Relaxed point defects in BeGeAs2 (Pca21)

Each is one defect in a periodic cell, named by the atoms that it adds and removes. Nearby atoms may have rearranged, and its site needn't be the most stable one. Unless it was free, the lattice is the bulk crystal's, which may come from another functional.

One interstitial H atom (As32Be16Ge16H, charge +1), loosely relaxed in r2SCAN:
65
Lattice="6.6168 -7.6191 0 -6.6168 -7.6191 0 0 0 -12.5434" pbc="T T T"
Be -0.527 -14.265 -12.527
Be -3.836 -8.568 -12.538
Be -0.537 -6.661 -12.532
Ge -3.848 -4.773 -12.541
Ge -0.548 -2.863 -12.542
H 3.219 -8.311 -11.372
As -0.588 -14.144 -10.255
As -3.897 -8.666 -10.271
As -0.606 -6.537 -10.265
As -0.496 -10.569 -10.105
As -3.772 -4.646 -10.101
As 2.848 -4.609 -10.105
As -0.47 -2.961 -10.088
As 2.749 -8.656 -9.96
Be -1.652 -12.367 -9.387
Be 1.615 -10.555 -9.413
Ge -1.646 -8.557 -9.372
Ge -4.937 -6.657 -9.387
Be -1.652 -4.747 -9.387
Be 1.663 -2.837 -9.394
Ge 5.095 -8.548 -9.285
Ge 1.632 -6.554 -9.346
As -1.717 -12.477 -7.154
As 1.591 -10.332 -7.153
As -1.715 -4.863 -7.15
As 1.592 -2.72 -7.149
As -4.897 -6.764 -6.964
As -1.601 -8.432 -6.948
As 5.048 -8.431 -6.882
As 1.707 -6.747 -6.935
Ge 0.547 -12.368 -6.285
Ge -2.761 -10.468 -6.27
Ge 3.859 -10.473 -6.269
Be 0.521 -8.558 -6.266
Be -2.78 -6.645 -6.255
Be 3.84 -6.636 -6.254
Ge 0.539 -4.723 -6.254
Be 0.557 -0.946 -6.238
As 0.589 -8.679 -3.999
As -2.708 -6.534 -3.99
As 3.906 -6.528 -3.99
As 0.62 -1.056 -3.983
As 0.48 -12.257 -3.84
As -2.828 -10.577 -3.824
As 3.786 -10.579 -3.826
As 0.472 -4.618 -3.816
Ge 4.963 -8.56 -3.162
Ge 1.63 -6.649 -3.157
Be -1.648 -12.36 -3.132
Be 1.651 -10.472 -3.147
Ge -1.673 -8.559 -3.126
Ge -4.967 -6.65 -3.121
Be -1.654 -4.745 -3.125
Be 1.664 -2.848 -3.116
As -1.59 -12.493 -0.889
As 1.689 -10.408 -0.897
As -1.59 -4.877 -0.883
As 1.721 -2.733 -0.875
As -1.717 -8.445 -0.695
As 4.939 -8.442 -0.727
As -5.024 -6.782 -0.694
As 1.566 -6.754 -0.727
Be 2.757 -8.576 -0.337
Ge -0.57 -10.473 -0.003
Ge 2.763 -4.753 -0.011

One interstitial H atom (As32Be16Ge16H, charge -1), loosely relaxed in r2SCAN:
65
Lattice="6.6168 -7.6191 0 -6.6168 -7.6191 0 0 0 -12.5434" pbc="T T T"
Ge -3.612 -4.399 -12.393
H 3.782 -10.728 -11.739
As -0.604 -14.215 -10.277
As 2.708 -8.758 -10.31
As -3.907 -8.721 -10.287
As -0.591 -6.578 -10.275
As -0.481 -10.621 -10.122
As 2.833 -4.687 -10.113
As -0.451 -3.017 -10.116
As -3.807 -4.721 -10.005
Be -1.657 -12.42 -9.42
Be 1.646 -10.531 -9.39
Ge -1.646 -8.603 -9.418
Ge 4.971 -8.632 -9.428
Ge -4.972 -6.732 -9.379
Ge 1.681 -6.723 -9.419
Be -1.653 -4.796 -9.385
Be 1.671 -2.902 -9.407
As -1.724 -12.53 -7.172
As 1.59 -2.764 -7.16
As 1.571 -10.384 -7.148
As -1.711 -4.913 -7.148
As -1.604 -8.476 -6.981
As 5.013 -8.493 -6.986
As -4.92 -6.832 -6.954
As 1.716 -6.813 -6.984
Ge 0.537 -12.418 -6.275
Ge -2.759 -10.509 -6.284
Ge 3.846 -10.514 -6.279
Be 0.516 -8.595 -6.276
Be -2.793 -6.701 -6.261
Be 3.835 -6.704 -6.275
Ge 0.56 -4.789 -6.28
Be 0.516 -0.994 -6.257
As 0.587 -8.69 -4.013
As -2.726 -6.57 -4
As 3.913 -6.574 -4.006
As 0.609 -1.075 -3.994
As 0.483 -12.294 -3.835
As -2.819 -10.602 -3.831
As 3.789 -10.602 -3.829
As 0.496 -4.659 -3.835
Be 1.641 -10.489 -3.161
Be -1.641 -4.784 -3.157
Be -1.646 -12.396 -3.133
Ge -1.669 -8.574 -3.117
Ge 4.969 -8.587 -3.118
Ge -4.972 -6.68 -3.056
Ge 1.648 -6.681 -3.129
Be 1.669 -2.862 -3.124
As -1.578 -12.526 -0.889
As 1.671 -10.298 -0.942
As -1.503 -4.916 -0.935
As 1.759 -2.698 -0.886
As 4.931 -8.457 -0.698
As -1.72 -8.443 -0.688
As 1.629 -6.776 -0.703
As -4.934 -6.634 -0.648
Be -0.463 -14.294 -0.013
Ge -0.559 -10.486 -0.034
Be 2.794 -8.576 -0.032
Be -3.849 -8.507 -0.011
Be -0.491 -6.683 -0.006
Ge 2.776 -4.741 -0.025
Ge -0.518 -2.885 -0.03

One interstitial H atom (As64Be32Ge32H, atomic moments summing to 0.5 μB), relaxed in r2SCAN:
129
Lattice="0 7.6191 -12.5434 0 7.6191 12.5434 13.2335 7.6191 0" pbc="T T T"
As 9.317 14.182 -10.273
As 2.818 10.595 -10.113
As 6.139 12.271 -10.093
Ge 1.641 8.573 -9.438
Be 4.958 10.488 -9.424
Be 8.269 12.388 -9.399
Ge 11.58 14.291 -9.402
As 4.921 10.405 -7.189
As 8.202 12.514 -7.157
As 1.654 8.449 -7.023
As 11.625 14.416 -6.972
Be 0.51 6.657 -6.271
Be 3.757 8.708 -6.294
Ge 0.528 10.484 -6.294
Ge 7.177 10.491 -6.285
Ge 3.855 12.395 -6.29
Ge 10.468 12.388 -6.284
Be 7.138 14.297 -6.267
Be 10.445 16.209 -6.271
H 3.111 9.692 -5.271
As 0.598 6.562 -4.003
As 3.901 8.736 -3.956
As 10.517 8.692 -3.998
As 7.216 14.186 -4
As 10.525 16.31 -4.001
As 0.477 2.985 -3.835
As 3.783 4.647 -3.837
As 0.472 10.6 -3.842
As 7.105 10.604 -3.837
As 3.79 12.29 -3.841
As 10.405 12.279 -3.838
Be 1.653 4.77 -3.131
Ge 4.974 6.626 -3.092
Ge 1.618 8.586 -3.111
Ge 8.252 8.577 -3.125
Be 4.979 10.529 -3.122
Be 11.577 10.487 -3.138
Be 1.653 12.384 -3.14
Be 8.274 12.393 -3.136
Ge 4.951 14.298 -3.133
Ge 11.566 14.291 -3.127
Ge 8.262 16.204 -3.128
Be 11.576 18.105 -3.136
As 1.719 4.884 -0.889
As 5.033 10.364 -0.885
As 11.642 10.37 -0.897
As 1.719 12.501 -0.896
As 8.336 12.508 -0.892
As 11.65 17.985 -0.893
As 4.914 6.774 -0.666
As 1.597 8.454 -0.689
As 8.212 8.462 -0.698
As 4.903 14.414 -0.704
As 11.521 14.414 -0.699
As 8.211 16.083 -0.701
Ge 2.759 2.865 -0.017
Ge 6.077 4.756 0.011
Be 2.783 6.662 0.008
Be 9.396 6.671 0.002
Be 6.087 8.578 0.01
Be 12.696 8.584 -0.008
Ge 2.758 10.485 -0.014
Ge 9.373 10.489 -0.014
Ge 6.069 12.388 -0.01
Ge 12.684 12.384 -0.013
Be 2.779 14.287 -0.009
Be 9.395 14.292 0
Be 6.086 16.2 0.003
Be 12.703 16.201 0.008
Ge 9.38 18.106 -0.012
Ge 12.684 20.006 -0.015
As 2.708 6.56 2.273
As 6.011 8.699 2.277
As 12.607 8.695 2.255
As 2.707 14.176 2.256
As 9.321 14.183 2.269
As 6.011 16.309 2.27
As 12.627 16.311 2.277
As 2.82 10.598 2.435
As 9.431 10.604 2.436
As 6.124 12.289 2.438
As 12.747 12.277 2.434
As 9.438 18.218 2.438
As 12.75 19.897 2.433
Be 1.646 4.767 3.136
Ge 4.973 6.675 3.147
Ge 1.661 8.579 3.145
Ge 8.276 8.584 3.146
Be 4.955 10.496 3.139
Be 11.565 10.493 3.134
Be 1.649 12.389 3.137
Be 8.256 12.395 3.138
Ge 11.582 14.292 3.146
Ge 8.276 16.201 3.146
Be 11.573 18.109 3.138
Ge 4.958 14.305 3.162
As 1.582 4.88 5.38
As 4.883 10.381 5.381
As 11.491 10.377 5.375
As 1.58 12.501 5.383
As 8.177 12.517 5.381
As 11.506 17.988 5.379
As 5.014 6.806 5.574
As 1.706 8.459 5.571
As 8.321 8.465 5.573
As 11.63 14.411 5.574
As 4.979 14.466 5.603
As 8.327 16.076 5.574
Be 0.524 6.666 6.273
Be 3.83 8.594 6.274
Ge 0.54 10.484 6.26
Ge 7.151 10.491 6.258
Ge 3.851 12.403 6.264
Ge 10.451 12.392 6.255
Be 7.119 14.304 6.282
Be 10.451 16.204 6.276
As 0.596 6.562 8.542
As 3.906 8.694 8.544
As 7.225 14.167 8.545
As 7.096 10.6 8.708
As 10.406 12.276 8.702
Ge 1.64 8.584 9.41
Be 4.965 10.483 9.411
Be 8.28 12.379 9.415
Ge 11.564 14.292 9.411
As 5.032 10.367 11.654
As 8.338 12.503 11.658
As 1.591 8.46 11.837
As 11.518 14.412 11.837
